Relaxed point defects in WO3 (P4/nmm)

Each is one defect in a periodic cell, named by the atoms that it adds and removes. Nearby atoms may have rearranged, and its site needn't be the most stable one. Unless it was free, the lattice is the bulk crystal's, which may come from another functional.

One O vacancy (O47W16, charge +1, atomic moments summing to 1 μB), loosely relaxed in HSE06:
63
Lattice="-10.6 0 0 0 -10.6 0 -5.3 -5.3 7.9406" pbc="T T T"
O -5.399 -10.536 0.031
O -0.039 -10.521 0.008
O -7.908 -8.039 0.016
O -5.231 -7.944 0.006
O -7.994 -5.424 0.04
O -0.058 -5.262 0.023
O -2.605 -2.727 0.006
O -10.545 -2.645 0.004
O -2.717 -0.145 0.036
O -8.123 -10.609 0.096
O -2.568 -8.04 0.052
O -7.897 -2.704 0.054
O -5.288 -2.567 0.112
O -10.55 -7.924 0.175
W -4.026 -3.818 0.173
W -3.838 -9.346 0.299
W -9.143 -4.052 0.299
O -1.304 -1.359 1.948
O -6.702 -11.872 1.989
O -3.922 -9.32 2.03
O -6.591 -6.655 1.957
O -1.413 -6.559 1.978
O -9.225 -4.017 2.029
O -3.95 -4.019 1.98
W -11.859 -11.934 3.683
W -6.685 -11.871 3.724
W -6.595 -6.672 3.691
W -11.963 -6.594 3.71
O -10.553 -10.555 3.867
O -10.596 -7.955 3.903
O -7.991 -7.981 3.903
O -5.288 -5.296 3.942
W -4 -3.931 3.856
O -2.653 -2.651 3.915
O -5.307 -2.644 3.884
O -10.578 -13.25 3.984
O -7.949 -13.24 4.016
O -13.208 -10.618 4.014
O -5.307 -10.611 4.009
O -7.996 -10.546 3.997
O -5.299 -7.976 3.986
O -13.245 -7.946 4.009
O -13.272 -5.271 4.028
O -10.605 -5.311 4.006
O -7.928 -5.331 4.01
W -3.936 -9.315 4.282
W -9.314 -9.22 4.343
W -9.238 -4.017 4.282
O -4.068 -14.45 5.883
O -9.245 -14.604 6.019
O -11.873 -11.966 5.954
O -6.602 -11.959 5.977
O -14.539 -9.298 6.018
O -6.576 -6.658 5.956
O -11.985 -6.584 6.008
O -9.358 -9.183 6.074
W -14.62 -14.425 7.616
W -11.772 -11.967 7.685
W -6.686 -11.808 7.706
W -6.471 -6.656 7.689
W -12.029 -6.47 7.737
O -8.059 -10.661 7.863
O -10.649 -10.537 7.93
